Relaxed surfaces of Ti5N3Ge4 (R-3m)

Miller indices refer to the conventional cell with roughly a = 3.0 Å, c = 60.5 Å. A slab's termination, or an adsorbate's site, needn't be the most stable one. Unless it was free, the lattice is the bulk crystal's, which may come from another functional.

A (0001) slab (4 Ge, 3 N and 5 Ti atoms), relaxed in r2SCAN with the first 6 atoms held:
12
Lattice="3.0196 0 0 -1.5098 2.615 0 0 0 32.2418" pbc="T T F"
Ti 0 0 11.68
Ge 0 1.743 13.677
Ge 0 1.743 16.107
Ti 0 0 18.105
N 1.51 0.872 19.281
Ti 0 1.743 20.5
Ge 0 0 7.116
Ti 0 1.743 9.359
N 1.51 0.872 10.496
N 0 0 21.734
Ti 1.51 0.872 22.855
Ge 0 1.743 25.108

A (01-12) slab (16 Ge, 12 N and 20 Ti atoms), relaxed in r2SCAN:
48
Lattice="3.0196 0 0 0 20.0484 0 0 0 26.9617" pbc="T T F"
Ge 0 4.288 7.404
Ge 0 6.748 7.593
Ti 1.51 2.313 8.268
Ti 1.51 8.558 8.745
N 0 1.095 8.848
N 0 9.703 9.523
Ti 1.51 19.96 9.736
Ge 1.51 4.145 10.067
Ge 1.51 6.517 10.278
N 0 18.594 10.317
Ti 1.51 10.758 10.465
Ti 0 2.117 10.783
Ti 1.51 17.403 11.033
Ge 0 12.798 11.194
Ti 0 8.442 11.287
Ge 0 15.272 11.357
N 1.51 0.882 11.508
N 1.51 9.551 12.182
Ti 0 19.645 12.235
Ge 0 3.926 12.746
Ge 0 6.334 12.941
N 1.51 18.287 12.857
Ti 0 10.654 13.102
Ti 1.51 1.881 13.332
Ti 0 17.031 13.63
Ti 1.51 8.258 13.86
Ge 1.51 12.578 14.021
N 0 0.625 14.104
Ge 1.51 14.986 14.215
Ti 1.51 19.315 14.727
N 0 9.361 14.78
N 0 18.03 15.454
Ge 1.51 3.639 15.605
Ti 1.51 10.47 15.674
Ge 1.51 6.114 15.768
Ti 0 1.508 15.929
Ti 1.51 16.794 16.179
Ti 0 8.154 16.496
N 1.51 0.317 16.645
Ge 0 12.394 16.683
Ge 0 14.766 16.894
Ti 0 19 17.226
N 1.51 9.208 17.439
N 1.51 17.816 18.113
Ti 0 10.354 18.217
Ti 0 16.599 18.694
Ge 1.51 12.164 19.369
Ge 1.51 14.623 19.558
